Relaxed structures from a DFT study of interstitial N at the 1/2⟨110⟩ 60° dislocation in Rh (Fm-3m)

They can include metastable forms and reference structures, such as a clean host or a free molecule. Learned potentials proposed many of the starting structures, and made any amorphous part.

The defect in the dipole's cell (NRh630), relaxed in PBEsol with the first 408 atoms held:
631
Lattice="40.6923 0 -0.6684 1.2043 26.2167 0.6924 0 0 8.0214" pbc="T T T"
Rh 39.639 9.877 -0.299
Rh 38.204 7.618 -0.202
Rh 35.098 9.699 -0.171
Rh 36.579 11.949 -0.233
Rh 33.527 14.043 -0.163
Rh 33.828 0.95 -0.06
Rh 30.61 3.037 -0.112
Rh 35.337 3.162 -0.056
Rh 27.461 5.187 -0.125
Rh 32.133 5.243 -0.098
Rh 36.815 5.379 -0.078
Rh 24.398 7.395 -0.107
Rh 29.011 7.377 -0.102
Rh 19.806 7.525 -0.113
Rh 33.62 7.463 -0.122
Rh 25.966 9.565 -0.075
Rh 30.534 9.587 -0.102
Rh 21.406 9.667 -0.066
Rh 32.038 11.811 -0.119
Rh 38.6 1.124 0.007
Rh 40.088 3.338 0.003
Rh 2.021 7.829 0.24
Rh 0.868 5.543 0.703
Rh 35.343 20.712 0.672
Rh 36.815 22.917 0.705
Rh 38.303 25.131 0.701
Rh 2.701 1.299 0.774
Rh 40.088 20.876 0.786
Rh 41.566 23.092 0.764
Rh 7.524 1.367 0.937
Rh 4.237 3.482 0.891
Rh 40.325 14.306 0.942
Rh 38.699 18.637 0.91
Rh 12.33 1.321 1.006
Rh 9.119 3.534 1.036
Rh 40.47 7.722 1.049
Rh 38.845 12.043 1.031
Rh 37.264 16.377 1.008
Rh 13.991 3.427 1.091
Rh 5.761 5.64 1.101
Rh 37.373 9.78 1.11
Rh 35.793 14.118 1.095
Rh 29.797 5.202 1.227
Rh 34.471 5.305 1.249
Rh 15.682 5.508 1.171
Rh 10.679 5.668 1.161
Rh 22.096 7.448 1.227
Rh 26.704 7.371 1.234
Rh 31.317 7.41 1.23
Rh 35.918 7.533 1.186
Rh 17.535 7.624 1.223
Rh 13.092 7.872 1.235
Rh 32.817 9.634 1.207
Rh 34.31 11.87 1.167
Rh 36.211 1.033 1.312
Rh 32.972 3.09 1.255
Rh 37.709 3.246 1.306
Rh 39.172 5.462 1.281
Rh 8.712 7.89 1.279
Rh 23.683 9.601 1.267
Rh 28.251 9.561 1.252
Rh 19.139 9.757 1.275
Rh 14.644 9.988 1.295
Rh 10.167 10.113 1.344
Rh 29.769 11.771 1.255
Rh 16.198 12.118 1.341
Rh 4.257 7.856 1.431
Rh 5.706 10.07 1.444
Rh 7.198 12.293 1.428
Rh 11.697 12.292 1.371
Rh 13.247 14.443 1.402
Rh 8.709 14.504 1.432
Rh 2.382 25.305 1.436
Rh 2.685 12.212 1.54
Rh 4.172 14.444 1.496
Rh 1.112 16.556 1.548
Rh 5.676 16.668 1.478
Rh 10.244 16.691 1.451
Rh 2.59 18.792 1.498
Rh 7.199 18.879 1.478
Rh 11.812 18.861 1.483
Rh 4.077 21.012 1.474
Rh 8.749 21.069 1.501
Rh 5.6 23.218 1.488
Rh 7.151 25.407 1.544
Rh 1.209 9.975 1.613
Rh 10.326 23.24 1.551
Rh 11.919 25.398 1.622
Rh 35.906 25.035 1.999
Rh 0.304 1.219 2.051
Rh 1.797 3.434 2.077
Rh 37.731 20.793 2.1
Rh 39.194 23.009 2.075
Rh 40.692 25.222 2.07
Rh 5.11 1.342 2.204
Rh 40.986 18.722 2.196
Rh 9.931 1.367 2.315
Rh 6.673 3.512 2.323
Rh 3.327 5.594 2.303
Rh 41.111 12.137 2.288
Rh 39.531 16.474 2.272
Rh 36.434 18.532 2.334
Rh 11.568 3.517 2.406
Rh 39.639 9.877 2.374
Rh 36.579 11.949 2.441
Rh 38.059 14.212 2.351
Rh 35.003 16.28 2.438
Rh 27.461 5.187 2.549
Rh 18.073 5.403 2.511
Rh 13.223 5.612 2.504
Rh 8.193 5.663 2.482
Rh 38.204 7.618 2.472
Rh 35.098 9.699 2.502
Rh 33.527 14.043 2.511
Rh 33.828 0.95 2.613
Rh 30.61 3.037 2.562
Rh 35.337 3.162 2.617
Rh 32.133 5.243 2.576
Rh 36.815 5.379 2.596
Rh 24.398 7.395 2.567
Rh 29.011 7.377 2.572
Rh 19.806 7.525 2.561
Rh 33.62 7.463 2.552
Rh 15.296 7.746 2.563
Rh 10.905 7.923 2.589
Rh 25.966 9.565 2.599
Rh 30.534 9.587 2.572
Rh 21.406 9.667 2.608
Rh 16.886 9.868 2.619
Rh 32.038 11.811 2.554
Rh 38.6 1.124 2.681
Rh 40.088 3.338 2.677
Rh 6.492 7.859 2.666
Rh 7.936 10.096 2.723
Rh 12.404 10.082 2.652
Rh 18.446 12.002 2.666
Rh 13.949 12.223 2.691
Rh 9.446 12.31 2.731
Rh 15.511 14.36 2.73
Rh 4.946 12.263 2.812
Rh 6.442 14.485 2.795
Rh 10.978 14.492 2.751
Rh 3.393 16.621 2.843
Rh 7.96 16.694 2.798
Rh 12.528 16.655 2.783
Rh 4.893 18.845 2.82
Rh 9.506 18.885 2.816
Rh 1.739 20.95 2.801
Rh 6.413 21.054 2.822
Rh 3.238 23.165 2.794
Rh 4.764 25.371 2.82
Rh 2.021 7.829 2.913
Rh 3.464 10.04 2.855
Rh 1.901 14.385 2.884
Rh 11.086 21.055 2.852
Rh 7.963 23.243 2.859
Rh 12.687 23.206 2.908
Rh 9.538 25.418 2.928
Rh 35.343 20.712 3.346
Rh 2.701 1.299 3.447
Rh 0.868 5.543 3.376
Rh 36.815 22.917 3.379
Rh 41.566 23.092 3.438
Rh 38.303 25.131 3.375
Rh 40.088 20.876 3.459
Rh 7.524 1.367 3.611
Rh 4.237 3.482 3.565
Rh 40.325 14.306 3.616
Rh 38.699 18.637 3.584
Rh 12.33 1.321 3.679
Rh 9.119 3.534 3.71
Rh 40.47 7.722 3.722
Rh 38.845 12.043 3.705
Rh 37.264 16.377 3.682
Rh 13.991 3.427 3.765
Rh 15.682 5.508 3.845
Rh 5.761 5.64 3.775
Rh 10.679 5.668 3.835
Rh 37.373 9.78 3.784
Rh 34.31 11.87 3.84
Rh 35.793 14.118 3.769
Rh 32.972 3.09 3.929
Rh 29.797 5.202 3.901
Rh 34.471 5.305 3.923
Rh 22.096 7.448 3.901
Rh 26.704 7.371 3.908
Rh 31.317 7.41 3.904
Rh 35.918 7.533 3.86
Rh 17.535 7.624 3.897
Rh 13.092 7.872 3.909
Rh 23.683 9.601 3.941
Rh 28.251 9.561 3.926
Rh 32.817 9.634 3.881
Rh 19.139 9.757 3.949
Rh 29.769 11.771 3.929
Rh 36.211 1.033 3.985
Rh 37.709 3.246 3.98
Rh 39.172 5.462 3.955
Rh 8.712 7.89 3.953
Rh 14.644 9.988 3.969
Rh 10.167 10.113 4.018
Rh 16.198 12.118 4.015
Rh 11.697 12.292 4.044
Rh 4.257 7.856 4.105
Rh 5.706 10.07 4.117
Rh 7.198 12.293 4.102
Rh 13.247 14.443 4.076
Rh 8.709 14.504 4.106
Rh 10.244 16.691 4.125
Rh 4.077 21.012 4.148
Rh 2.382 25.305 4.11
Rh 2.685 12.212 4.213
Rh 4.172 14.444 4.17
Rh 1.112 16.556 4.222
Rh 5.676 16.668 4.152
Rh 2.59 18.792 4.172
Rh 7.199 18.879 4.152
Rh 11.812 18.861 4.156
Rh 8.749 21.069 4.175
Rh 5.6 23.218 4.161
Rh 10.326 23.24 4.225
Rh 7.151 25.407 4.217
Rh 1.209 9.975 4.286
Rh 11.919 25.398 4.295
Rh 0.304 1.219 4.725
Rh 39.194 23.009 4.749
Rh 35.906 25.035 4.672
Rh 40.692 25.222 4.744
Rh 1.797 3.434 4.751
Rh 37.731 20.793 4.774
Rh 5.11 1.342 4.877
Rh 39.531 16.474 4.946
Rh 40.986 18.722 4.87
Rh 9.931 1.367 4.989
Rh 6.672 3.512 4.996
Rh 3.327 5.594 4.977
Rh 39.639 9.877 5.048
Rh 41.111 12.137 4.962
Rh 38.059 14.212 5.025
Rh 36.434 18.532 5.008
Rh 11.568 3.517 5.079
Rh 38.204 7.618 5.146
Rh 36.579 11.949 5.114
Rh 35.003 16.28 5.112
Rh 30.61 3.037 5.236
Rh 27.461 5.187 5.223
Rh 32.133 5.243 5.25
Rh 18.073 5.403 5.184
Rh 13.223 5.612 5.177
Rh 8.193 5.663 5.156
Rh 24.398 7.395 5.241
Rh 29.011 7.377 5.246
Rh 19.806 7.525 5.234
Rh 33.62 7.463 5.226
Rh 15.296 7.746 5.237
Rh 30.534 9.587 5.246
Rh 35.098 9.699 5.176
Rh 32.038 11.811 5.228
Rh 33.527 14.043 5.185
Rh 33.828 0.95 5.287
Rh 35.337 3.162 5.291
Rh 40.088 3.338 5.35
Rh 36.815 5.379 5.27
Rh 6.492 7.859 5.34
Rh 10.905 7.923 5.263
Rh 25.966 9.565 5.272
Rh 21.406 9.667 5.282
Rh 16.886 9.868 5.293
Rh 12.404 10.082 5.325
Rh 18.446 12.002 5.34
Rh 38.6 1.124 5.354
Rh 7.936 10.096 5.397
Rh 13.949 12.223 5.365
Rh 9.446 12.31 5.404
Rh 15.511 14.36 5.403
Rh 10.978 14.492 5.425
Rh 3.464 10.04 5.529
Rh 4.946 12.263 5.486
Rh 6.442 14.485 5.469
Rh 3.393 16.621 5.517
Rh 7.96 16.694 5.472
Rh 12.528 16.655 5.456
Rh 4.893 18.845 5.494
Rh 9.506 18.885 5.49
Rh 1.739 20.95 5.475
Rh 6.413 21.054 5.496
Rh 11.086 21.055 5.526
Rh 3.238 23.165 5.468
Rh 7.963 23.243 5.533
Rh 4.764 25.371 5.494
Rh 2.021 7.829 5.587
Rh 1.901 14.385 5.557
Rh 12.687 23.206 5.582
Rh 9.538 25.418 5.602
Rh 0.868 5.543 6.05
Rh 35.343 20.712 6.02
Rh 38.303 25.131 6.049
Rh 2.701 1.299 6.121
Rh 40.088 20.876 6.133
Rh 36.815 22.917 6.052
Rh 41.566 23.092 6.112
Rh 4.237 3.482 6.239
Rh 7.524 1.367 6.284
Rh 40.325 14.306 6.29
Rh 38.699 18.637 6.258
Rh 12.33 1.321 6.353
Rh 13.991 3.427 6.438
Rh 9.119 3.534 6.383
Rh 5.761 5.64 6.449
Rh 40.47 7.722 6.396
Rh 38.845 12.043 6.378
Rh 35.793 14.118 6.442
Rh 37.264 16.377 6.356
Rh 15.682 5.508 6.518
Rh 10.679 5.668 6.509
Rh 35.918 7.533 6.533
Rh 37.373 9.78 6.457
Rh 34.31 11.87 6.514
Rh 32.972 3.09 6.603
Rh 29.797 5.202 6.575
Rh 34.471 5.305 6.596
Rh 39.172 5.462 6.629
Rh 22.096 7.448 6.574
Rh 26.704 7.371 6.581
Rh 31.317 7.41 6.577
Rh 17.535 7.624 6.571
Rh 8.712 7.89 6.627
Rh 13.092 7.872 6.583
Rh 23.683 9.601 6.614
Rh 28.251 9.561 6.599
Rh 32.817 9.634 6.554
Rh 19.139 9.757 6.622
Rh 14.644 9.988 6.643
Rh 29.769 11.771 6.602
Rh 36.211 1.033 6.659
Rh 37.709 3.246 6.654
Rh 10.167 10.113 6.691
Rh 16.198 12.118 6.689
Rh 11.697 12.292 6.718
Rh 4.257 7.856 6.778
Rh 5.706 10.071 6.791
Rh 7.198 12.293 6.775
Rh 4.172 14.444 6.843
Rh 13.247 14.443 6.75
Rh 8.709 14.504 6.78
Rh 5.676 16.668 6.826
Rh 10.244 16.691 6.799
Rh 2.59 18.792 6.846
Rh 7.199 18.879 6.826
Rh 11.812 18.861 6.83
Rh 4.077 21.012 6.821
Rh 8.749 21.069 6.848
Rh 5.6 23.218 6.835
Rh 2.382 25.305 6.784
Rh 2.685 12.212 6.887
Rh 1.112 16.556 6.895
Rh 10.326 23.24 6.898
Rh 7.151 25.407 6.891
Rh 1.209 9.975 6.96
Rh 11.919 25.398 6.969
Rh 35.906 25.035 7.346
Rh 0.304 1.219 7.398
Rh 1.797 3.434 7.424
Rh 37.731 20.793 7.447
Rh 39.194 23.009 7.422
Rh 40.692 25.222 7.417
Rh 40.986 18.722 7.544
Rh 5.11 1.342 7.551
Rh 41.111 12.137 7.635
Rh 39.531 16.474 7.62
Rh 9.931 1.367 7.662
Rh 6.672 3.512 7.67
Rh 3.327 5.594 7.651
Rh 38.059 14.212 7.698
Rh 36.434 18.532 7.681
Rh 11.568 3.517 7.753
Rh 8.193 5.663 7.829
Rh 35.003 16.28 7.785
Rh 18.073 5.403 7.858
Rh 13.223 5.612 7.851
Rh 15.296 7.746 7.911
Rh 10.905 7.924 7.936
Rh 6.492 7.859 8.014
Rh 16.886 9.868 7.967
Rh 12.404 10.082 7.999
Rh 18.446 12.002 8.014
Rh 13.949 12.223 8.038
Rh 7.936 10.096 8.07
Rh 9.446 12.31 8.078
Rh 15.511 14.36 8.078
Rh 6.442 14.485 8.143
Rh 10.978 14.492 8.1
Rh 7.96 16.694 8.146
Rh 12.528 16.655 8.131
Rh 1.739 20.95 8.149
Rh 3.238 23.165 8.142
Rh 3.464 10.04 8.202
Rh 4.946 12.263 8.16
Rh 1.901 14.385 8.232
Rh 3.393 16.621 8.191
Rh 4.893 18.845 8.168
Rh 9.506 18.885 8.164
Rh 6.413 21.054 8.171
Rh 11.086 21.055 8.2
Rh 7.963 23.243 8.207
Rh 4.764 25.371 8.168
Rh 12.687 23.206 8.256
Rh 9.538 25.418 8.276
Rh 19.518 1.014 -0.281
Rh 24.293 0.848 -0.238
Rh 29.063 0.852 -0.161
Rh 25.885 3.012 -0.172
Rh 21.157 3.113 -0.208
Rh 22.784 5.241 -0.149
Rh 27.502 11.748 -0.057
Rh 29.015 13.959 -0.053
Rh 22.963 11.811 -0.027
Rh 24.513 13.956 0.005
Rh 26.047 16.129 0.028
Rh 23.127 18.367 0.138
Rh 27.503 18.369 0.091
Rh 25.619 20.551 0.231
Rh 30.488 20.614 0.292
Rh 22.169 22.844 0.311
Rh 27.128 22.715 0.356
Rh 23.877 24.919 0.376
Rh 31.996 22.778 0.5
Rh 28.7 24.892 0.454
Rh 33.516 24.96 0.606
Rh 17.125 1.124 1.042
Rh 26.673 0.833 1.128
Rh 21.913 0.908 1.075
Rh 23.523 3.043 1.145
Rh 18.778 3.211 1.115
Rh 34.192 18.425 1.132
Rh 31.45 0.888 1.232
Rh 28.246 3.012 1.193
Rh 25.124 5.2 1.199
Rh 20.436 5.313 1.18
Rh 31.267 13.989 1.236
Rh 32.749 16.211 1.192
Rh 25.234 11.759 1.298
Rh 20.699 11.896 1.319
Rh 26.765 13.942 1.318
Rh 28.275 16.157 1.322
Rh 22.26 14.031 1.358
Rh 17.764 14.254 1.383
Rh 23.808 16.163 1.397
Rh 19.324 16.39 1.43
Rh 14.804 16.588 1.442
Rh 29.726 18.388 1.375
Rh 25.308 18.309 1.455
Rh 20.917 18.519 1.486
Rh 16.399 18.73 1.489
Rh 22.923 20.634 1.548
Rh 18.093 20.854 1.543
Rh 13.417 21.011 1.527
Rh 28.075 20.588 1.575
Rh 24.631 22.696 1.647
Rh 19.786 22.953 1.611
Rh 15.041 23.144 1.587
Rh 29.567 22.751 1.742
Rh 26.282 24.873 1.748
Rh 21.465 25.042 1.689
Rh 16.678 25.252 1.659
Rh 32.912 20.662 1.769
Rh 31.113 24.918 1.856
Rh 34.427 22.826 1.974
Rh 24.293 0.848 2.434
Rh 19.517 1.015 2.392
Rh 14.728 1.23 2.363
Rh 16.39 3.316 2.442
Rh 29.063 0.852 2.512
Rh 25.884 3.012 2.502
Rh 21.157 3.113 2.465
Rh 22.784 5.241 2.525
Rh 27.502 11.748 2.617
Rh 22.963 11.811 2.646
Rh 29.015 13.959 2.619
Rh 30.507 16.179 2.602
Rh 31.959 18.391 2.608
Rh 24.513 13.956 2.678
Rh 20.012 14.141 2.709
Rh 26.047 16.13 2.703
Rh 21.564 16.267 2.753
Rh 17.071 16.498 2.775
Rh 23.125 18.369 2.809
Rh 27.504 18.366 2.766
Rh 18.671 18.631 2.824
Rh 14.111 18.807 2.824
Rh 25.615 20.548 2.853
Rh 20.458 20.753 2.875
Rh 15.755 20.943 2.872
Rh 22.166 22.84 2.94
Rh 17.412 23.057 2.937
Rh 30.497 20.614 2.959
Rh 27.136 22.711 3.027
Rh 19.063 25.151 3.01
Rh 14.296 25.341 2.98
Rh 23.87 24.918 3.056
Rh 28.701 24.892 3.124
Rh 32.002 22.779 3.172
Rh 33.518 24.961 3.278
Rh 21.908 0.914 3.746
Rh 17.124 1.123 3.716
Rh 26.674 0.836 3.8
Rh 23.523 3.044 3.819
Rh 18.78 3.209 3.789
Rh 34.192 18.426 3.807
Rh 31.452 0.89 3.905
Rh 28.247 3.014 3.867
Rh 25.124 5.199 3.872
Rh 20.436 5.312 3.853
Rh 31.266 13.99 3.91
Rh 32.748 16.212 3.866
Rh 25.234 11.76 3.972
Rh 20.699 11.896 3.993
Rh 26.765 13.94 3.992
Rh 22.26 14.029 4.031
Rh 28.275 16.152 3.996
Rh 29.73 18.383 4.045
Rh 17.764 14.253 4.057
Rh 23.808 16.161 4.068
Rh 19.324 16.391 4.103
Rh 14.805 16.588 4.116
Rh 25.305 18.323 4.131
Rh 20.918 18.526 4.16
Rh 16.4 18.731 4.163
Rh 22.868 20.609 4.193
Rh 28.115 20.589 4.236
Rh 18.1 20.854 4.211
Rh 13.419 21.011 4.201
Rh 24.699 22.74 4.282
Rh 19.788 22.953 4.281
Rh 15.044 23.143 4.261
Rh 16.678 25.253 4.333
Rh 32.904 20.661 4.442
Rh 29.593 22.754 4.412
Rh 26.293 24.877 4.427
Rh 21.465 25.038 4.358
Rh 31.122 24.923 4.529
Rh 34.422 22.825 4.647
Rh 14.729 1.23 5.037
Rh 24.294 0.852 5.109
Rh 19.517 1.014 5.067
Rh 21.157 3.112 5.139
Rh 16.39 3.317 5.115
Rh 29.067 0.856 5.186
Rh 25.885 3.013 5.176
Rh 22.784 5.242 5.199
Rh 27.503 11.748 5.291
Rh 22.963 11.811 5.32
Rh 29.015 13.959 5.294
Rh 30.506 16.179 5.277
Rh 31.96 18.39 5.283
Rh 24.513 13.958 5.352
Rh 20.012 14.139 5.382
Rh 26.047 16.133 5.375
Rh 21.561 16.257 5.427
Rh 17.071 16.498 5.448
Rh 27.516 18.366 5.435
Rh 23.12 18.339 5.483
Rh 18.669 18.63 5.5
Rh 14.11 18.807 5.497
Rh 15.756 20.943 5.546
Rh 25.791 20.515 5.553
Rh 30.491 20.612 5.638
Rh 20.416 20.744 5.552
N 24.075 21.402 5.606
Rh 22.116 22.867 5.636
Rh 17.408 23.056 5.61
Rh 27.229 22.748 5.71
Rh 23.868 24.951 5.729
Rh 19.064 25.149 5.684
Rh 14.296 25.341 5.654
Rh 31.998 22.78 5.847
Rh 28.722 24.908 5.8
Rh 33.519 24.962 5.953
Rh 21.908 0.913 6.425
Rh 17.124 1.123 6.389
Rh 26.675 0.836 6.477
Rh 23.524 3.044 6.493
Rh 28.248 3.014 6.541
Rh 18.779 3.209 6.463
Rh 25.123 5.199 6.547
Rh 20.436 5.312 6.527
Rh 32.748 16.212 6.54
Rh 34.191 18.426 6.481
Rh 31.451 0.889 6.58
Rh 25.234 11.76 6.645
Rh 31.266 13.99 6.584
Rh 20.699 11.895 6.667
Rh 26.765 13.94 6.665
Rh 22.26 14.027 6.706
Rh 17.764 14.253 6.731
Rh 23.808 16.158 6.745
Rh 28.274 16.151 6.671
Rh 29.73 18.384 6.723
Rh 19.324 16.392 6.778
Rh 14.805 16.588 6.79
Rh 25.306 18.318 6.805
Rh 20.917 18.527 6.834
Rh 16.399 18.73 6.837
Rh 22.839 20.609 6.929
Rh 28.109 20.59 6.933
Rh 18.099 20.855 6.893
Rh 13.419 21.011 6.874
Rh 15.044 23.143 6.935
Rh 24.679 22.735 7.03
Rh 19.786 22.953 6.961
Rh 21.466 25.035 7.039
Rh 16.678 25.253 7.007
Rh 32.903 20.661 7.116
Rh 29.584 22.756 7.097
Rh 26.291 24.877 7.09
Rh 31.119 24.922 7.205
Rh 34.422 22.825 7.321
Rh 14.728 1.23 7.711
Rh 16.39 3.317 7.789
Rh 30.507 16.179 7.951
Rh 31.959 18.391 7.958
Rh 20.012 14.141 8.056
Rh 21.564 16.267 8.101
Rh 17.071 16.498 8.122
Rh 18.67 18.632 8.175
Rh 14.111 18.807 8.171
Rh 20.452 20.755 8.238
Rh 15.756 20.943 8.221
Rh 17.412 23.057 8.284
Rh 14.296 25.341 8.327
Rh 19.064 25.151 8.359
